Relaxed crystal structures

Ta8V2O7 (I4/mmm), relaxed in PBE:
{"group": "I4/mmm", "cell": {"a": 4.277, "c": 23.808}, "sites": [["Ta", "4c", 0, 0.5, 0], ["Ta", "4e", 0, 0, 0.4116], ["Ta", "8g", 0, 0.5, 0.1794], ["V", "4e", 0, 0, 0.2558], ["O", "2a", 0, 0, 0], ["O", "8g", 0, 0.5, 0.0876], ["O", "4e", 0, 0, 0.1674]]}

Ta10O7 (I4/mmm), relaxed in PBE:
{"group": "I4/mmm", "cell": {"a": 4.253, "c": 25.341}, "sites": [["Ta", "4c", 0, 0.5, 0], ["Ta", "4e", 0, 0, 0.4165], ["Ta", "8g", 0, 0.5, 0.1678], ["Ta", "4e", 0, 0, 0.253], ["O", "2a", 0, 0, 0], ["O", "8g", 0, 0.5, 0.0827], ["O", "4e", 0, 0, 0.1602]]}

Ta10V2O7 (Amm2), relaxed in PBE:
{"group": "Amm2", "cell": {"a": 4.309, "b": 4.298, "c": 27.522}, "sites": [["Ta", "2b", 0.5, 0, 0], ["Ta", "2a", 0, 0, 0.5], ["Ta", "2b", 0.5, 0, 0.5759], ["Ta", "2b", 0.5, 0, 0.4228], ["Ta", "2b", 0.5, 0, 0.1548], ["Ta", "2b", 0.5, 0, 0.8462], ["Ta", "2a", 0, 0, 0.6548], ["Ta", "2a", 0, 0, 0.3456], ["Ta", "2a", 0, 0, 0.7717], ["Ta", "2b", 0.5, 0, 0.2764], ["V", "2a", 0, 0, 0.2201], ["V", "2b", 0.5, 0, 0.7132], ["O", "2a", 0, 0, -0.0005], ["O", "2b", 0.5, 0, 0.0754], ["O", "2b", 0.5, 0, 0.9244], ["O", "2a", 0, 0, 0.5754], ["O", "2a", 0, 0, 0.4242], ["O", "2a", 0, 0, 0.144], ["O", "2a", 0, 0, 0.8548]]}
